Crystal record: Na2BaSiTe4 (I-42m)

This crystal was modelled from Na2BaSiSe4 (I-42m; itself a constructed crystal) by replacing Se by Te.

Method
Our DFT code relaxed the cell in r2SCAN, with our DFT code's soft PAW datasets, plane waves to 500 eV, Gaussian smearing of 0.02 eV. That geometry also served for the hybrid HSE06 (our DFT code). A copy was also relaxed with PBEsol (our DFT code).

Computing times, on virtual CPUs of a shared AMD EPYC server
Method | k-points | One run
r2SCAN (our DFT code) | 5×5×5 | 67 s on 1 CPU
PBEsol (our DFT code) | 5×5×5 | 44 s on 1 CPU
mBEEF (VASP) | 5×5×5 | not given
SCAN (VASP) | 5×5×5 | not given
HSE06 (our DFT code) | 3×3×3 | 68 s on 1 CPU
HISS (our DFT code) | 3×3×3 | 72 s on 1 CPU
One run is the wall time to compute the 8-atom cell from scratch, at fixed geometry with those k-points, plus any analysis of its bands, orbitals and charges, which differs between methods.

Spin-orbit coupling is left out of the properties listed below, though the crystal holds Te.

Structure
The crystal is tetragonal (I-42m). Its primitive cell in POSCAR format:
Na2BaSiTe4
1.0
-4.0337 4.0337 4.3319
4.0337 -4.0337 4.3319
4.0337 4.0337 -4.3319
Na Si Te Ba
2 1 4 1
Direct
0.75 0.25 0.5
0.25 0.75 0.5
0.5 0.5 0
0.5218 0.5218 0.3675
0.4782 0.8457 0
0.1543 0.1543 0.6325
0.8457 0.4782 0
0 0 0

Stability
At 0 K, r2SCAN finds no imaginary vibration at the zone centre, though PBEsol finds it unstable against strain.

Properties
Band gap (eV): r2SCAN gives 1.39, HSE06 gives 1.79, PBEsol gives 0.96
Formation energy (eV/atom): r2SCAN gives −1.034, PBEsol gives −0.828
Volume per atom (Å³): r2SCAN gives 35.24, PBEsol gives 33.80
Mean static permittivity: r2SCAN gives 10.8
Harmonic-mean electron mass (m_e): r2SCAN gives 0.390, PBEsol gives 0.365
Harmonic-mean hole mass (m_e): r2SCAN gives 0.73, PBEsol gives 0.68

In r2SCAN the gap is direct; the valence edge is mainly Te p; the conduction edge is mainly Te p and Si s.